Relaxed point defects in InAgTe2 (Pna21)

Each is one defect in a periodic cell, named by the atoms that it adds and removes. Nearby atoms may have rearranged, and its site needn't be the most stable one. Unless it was free, the lattice is the bulk crystal's, which may come from another functional.

One interstitial H atom (Ag4HIn4Te8, net moment 0.5 μB), relaxed in r2SCAN+rVV10 with the lattice free:
17
Lattice="0.0674 -0.0169 7.5273 7.6874 -0.1296 0.0698 -0.1497 9.2593 -0.021" pbc="T T T"
In 0.515 1.216 0.023
Ag 3.837 7.933 0.143
Ag 0.947 6.592 0.286
H 2.121 7.898 0.695
Te 4.444 3.309 2.841
Te 0.577 1.189 2.863
Te 0.497 5.697 2.884
Te 4.416 8.008 2.878
In 3.174 5.647 3.703
Ag 3.183 0.999 3.753
In 7.031 7.942 3.927
Ag 6.95 3.245 4.077
Te 3.227 1.035 6.538
Te 3.244 5.445 6.494
Te 6.708 8.026 6.746
Te 7.271 3.562 6.795
In 4.62 3.25 7.555
